Relaxed structures from a DFT study of these cases:
- the reaction O-H* + MoCl5 → O-MoCl4* + HCl at a full inhibitor layer of ethanol (bound by EtOH + OH* → C2H5O* + H2O; 3.4 per nm²), less one molecule per cell, on amorphous SiO2 with 4.1 OH per nm²
- MoCl5 adsorbed on a full inhibitor layer of ethanol (bound by EtOH + OH* → C2H5O* + H2O; 3.4 per nm²), less one molecule per cell, on amorphous SiO2 with 4.1 OH per nm²
- the reaction [C2H5O]* + MoCl5 → Cl* + [C2H5O]MoCl4 at a full inhibitor layer of ethanol (bound by EtOH + OH* → C2H5O* + H2O; 3.4 per nm²), less one molecule per cell, on amorphous SiO2 with 4.1 OH per nm²
- the reaction O-H* + MoCl5 → O-MoCl4* + HCl at a full inhibitor layer of ethanol (bound by EtOH + OH* → C2H5O* + H2O; 3.4 per nm²) on amorphous SiO2 with 4.1 OH per nm²
- the reaction [C2H5O]* + MoCl5 → Cl* + [C2H5O]MoCl4 at a full inhibitor layer of ethanol (bound by EtOH + OH* → C2H5O* + H2O; 3.4 per nm²) on amorphous SiO2 with 4.1 OH per nm²
- MoCl5 adsorbed on a full inhibitor layer of ethanol (bound by EtOH + OH* → C2H5O* + H2O; 3.4 per nm²) on amorphous SiO2 with 4.1 OH per nm²

They can include metastable forms and reference structures, such as a clean host or a free molecule. Learned potentials proposed many of the starting structures, and made any amorphous part.

A slab (C8Cl5H28MoO60Si29, net moment 1 μB), relaxed in r2SCAN+rVV10 with the first 34 atoms held:
131
Lattice="12.0481 0 0 -0.1842 12.0409 0 0 0 27.5" pbc="T T F"
H 6.495 8.504 6
H 1.397 2.37 6.221
H 5.891 4.253 6.189
H 11.44 11.547 6.235
O 0.269 11.591 6.618
O 0.771 2.226 6.933
O 8.161 3.645 7.092
H 10.633 4.226 7.212
Si 6.606 3.958 7.436
Si 6.571 8.685 7.449
Si 0.771 0.764 7.654
O 7.192 10.182 7.743
H 2.94 4.14 7.884
Si 9.444 3.98 8.027
O 5.941 2.668 8.148
O 7.549 7.546 8.092
O 5.076 8.57 8.086
O 2.237 0.405 8.21
O 6.488 5.182 8.481
O 9.145 0.083 8.704
O 11.695 0.874 8.784
O 9.067 5.368 8.81
O 3.884 10.753 8.875
O 9.703 2.679 8.951
Si 7.654 6.183 8.968
Si 7.948 10.878 9
Si 3.326 0.06 9.347
Si 10.2 1.178 9.301
Si 4.285 9.267 9.312
O 8.806 9.659 9.647
O 2.968 8.441 9.835
O 6.863 11.426 10.101
O 5.329 9.28 10.562
O 2.308 11.819 10.685
Si 3.017 4.296 9.33
O 3.015 5.892 9.463
O 4.466 1.165 9.657
Si 5.361 2.513 9.66
O 4.385 3.747 9.989
O 1.809 3.597 10.156
O 7.31 6.453 10.518
Si 2.856 7.022 10.573
O 6.541 2.611 10.771
O 10.353 1.104 10.902
Si 9.182 9.476 11.22
O 1.411 6.795 11.28
O 11.733 3.298 11.548
O 10.665 10.015 11.506
O 4.136 7.031 11.582
O 9.036 3.188 11.738
Si 1.302 3.318 11.671
O 9.012 7.96 11.735
Si 7.096 11.495 11.717
Si 10.448 2.389 11.893
Si 4.982 8.394 11.916
Si 7.602 2.449 11.984
Si 7.681 7.059 11.96
Si 2.004 0.284 12.139
O 7.953 0.872 12.068
O 8.152 10.348 12.095
O 1.948 1.92 12.219
O 0.32 11.807 12.375
O 6.415 7.939 12.514
O 1.706 4.582 12.646
Si 1.18 6.129 12.744
O 5.851 11.329 12.737
Si 11.391 10.615 12.814
O 4.004 9.241 12.883
O 8.01 5.905 13.025
O 2.754 11.609 13.256
O 10.722 1.844 13.383
O 11.723 6.143 13.356
O 0.19 9.367 13.401
O 7.066 2.856 13.451
O 1.943 7.197 13.724
O 10.307 11.278 13.857
Si 3.385 10.283 13.961
Si 10.189 0.739 14.416
Si 1.144 8.482 14.369
Si 5.943 11.39 14.398
H 5.623 6.617 14.548
H 8.045 8.824 14.509
Si 8.518 5.715 14.554
O 9.164 4.227 14.734
Si 7.305 2.008 14.845
H 5.715 4.864 14.796
O 6.15 0.881 14.862
O 8.719 1.17 14.857
Si 11.286 6.496 14.908
O 9.702 6.79 14.908
O 2.283 9.503 14.882
O 4.572 10.728 14.943
O 7.238 10.644 14.971
H 9.98 4.203 15.262
C 5.893 5.835 15.265
C 7.459 9.275 15.314
O 0.113 7.786 15.427
H 6.501 8.747 15.377
H 1.485 4.822 15.535
O 7.296 5.966 15.575
O 11.511 5.213 15.87
Cl 11.443 0.919 16.053
O 7.039 2.919 16.136
H 7.669 3.619 16.329
C 0.726 4.665 16.311
H 4.032 5.914 16.31
H 0.568 3.591 16.413
C 5.099 5.972 16.538
H 9.164 9.712 16.539
C 8.203 9.2 16.625
H 8.381 8.156 16.885
H 5.297 6.932 17.017
H 11.602 10.322 17.087
H 5.349 5.172 17.235
H 7.633 9.678 17.422
H 1.329 6.342 17.525
C 1.146 5.271 17.627
H 2.064 4.793 17.974
Cl 8.139 0.478 18.15
Cl 9.957 3.164 18.053
C 11.741 10.489 18.159
H 0.635 11.029 18.317
H 0.373 5.108 18.378
H 0.409 8.533 18.584
O 10.707 11.363 18.591
Mo 10.293 1.009 18.8
H 10.708 8.706 18.779
C 11.668 9.198 18.938
Cl 0.485 1.629 19.215
H 11.809 9.375 20.003
Cl 9.727 1.155 20.958

A slab (C6ClH23O59Si29), relaxed in r2SCAN+rVV10 with the first 34 atoms held:
118
Lattice="12.0481 0 0 -0.1842 12.0409 0 0 0 27.5" pbc="T T F"
H 6.495 8.504 6
H 1.397 2.37 6.221
H 5.891 4.253 6.189
H 11.44 11.547 6.235
O 0.269 11.591 6.618
O 0.771 2.226 6.933
O 8.161 3.645 7.092
H 10.633 4.226 7.212
Si 6.606 3.958 7.436
Si 6.571 8.685 7.449
Si 0.771 0.764 7.654
O 7.192 10.182 7.743
H 2.94 4.14 7.884
Si 9.444 3.98 8.027
O 5.941 2.668 8.148
O 7.549 7.546 8.092
O 5.076 8.57 8.086
O 2.237 0.405 8.21
O 6.488 5.182 8.481
O 9.145 0.083 8.704
O 11.695 0.874 8.784
O 9.067 5.368 8.81
O 3.884 10.753 8.875
O 9.703 2.679 8.951
Si 7.654 6.183 8.968
Si 7.948 10.878 9
Si 3.326 0.06 9.347
Si 10.2 1.178 9.301
Si 4.285 9.267 9.312
O 8.806 9.659 9.647
O 2.968 8.441 9.835
O 6.863 11.426 10.101
O 5.329 9.28 10.562
O 2.308 11.819 10.685
Si 3.014 4.295 9.329
O 3.018 5.891 9.457
O 4.468 1.164 9.657
Si 5.36 2.513 9.66
O 4.38 3.744 9.989
O 1.803 3.599 10.155
O 7.309 6.455 10.517
Si 2.856 7.02 10.567
O 6.537 2.619 10.773
O 10.347 1.096 10.902
Si 9.184 9.482 11.222
O 1.407 6.794 11.267
O 10.662 10.022 11.514
O 11.728 3.283 11.552
O 4.135 7.028 11.579
O 9.036 3.177 11.743
Si 1.296 3.313 11.669
O 9.013 7.963 11.736
Si 7.092 11.493 11.718
Si 10.446 2.371 11.91
Si 4.978 8.393 11.913
Si 7.598 2.449 11.985
Si 7.68 7.067 11.955
Si 2.003 0.283 12.139
O 7.938 0.872 12.068
O 8.148 10.348 12.097
O 1.953 1.92 12.218
O 0.321 11.805 12.373
O 6.412 7.939 12.513
O 1.693 4.582 12.642
Si 1.168 6.13 12.728
O 5.847 11.321 12.738
Si 11.391 10.619 12.826
O 4.001 9.237 12.881
O 8.001 5.91 13.022
O 11.704 6.151 13.327
O 2.753 11.605 13.256
O 10.729 1.829 13.396
O 0.19 9.362 13.396
O 7.06 2.859 13.455
O 1.933 7.19 13.714
O 10.323 11.277 13.88
Si 3.378 10.276 13.96
Si 1.135 8.476 14.367
Si 5.939 11.381 14.397
Si 10.212 0.737 14.462
Si 8.562 5.622 14.509
H 5.81 6.654 14.545
O 9.271 4.162 14.587
H 8.128 8.84 14.559
H 5.599 4.906 14.712
O 8.707 1.136 14.835
Si 7.314 1.996 14.839
O 6.156 0.868 14.873
Si 11.286 6.478 14.89
O 9.692 6.729 14.928
O 2.282 9.489 14.879
O 4.566 10.722 14.942
O 7.226 10.624 14.978
H 10.087 4.123 15.112
C 5.927 5.812 15.23
H 6.483 8.701 15.209
C 7.429 9.247 15.295
O 0.103 7.764 15.415
H 1.568 5.04 15.462
O 7.327 5.671 15.563
O 11.562 5.175 15.821
Cl 11.352 0.929 16.144
O 7.102 2.899 16.146
H 0.78 3.602 16.112
H 7.368 3.828 16.124
C 0.825 4.689 16.186
H 4.087 6.157 16.256
C 5.144 6.031 16.499
C 7.992 9.132 16.691
H 8.933 9.677 16.767
H 8.177 8.084 16.931
H 5.487 6.928 17.017
H 5.247 5.178 17.17
H 7.293 9.543 17.421
C 1.182 5.136 17.582
H 1.24 6.223 17.64
H 2.15 4.721 17.868
H 0.434 4.788 18.295
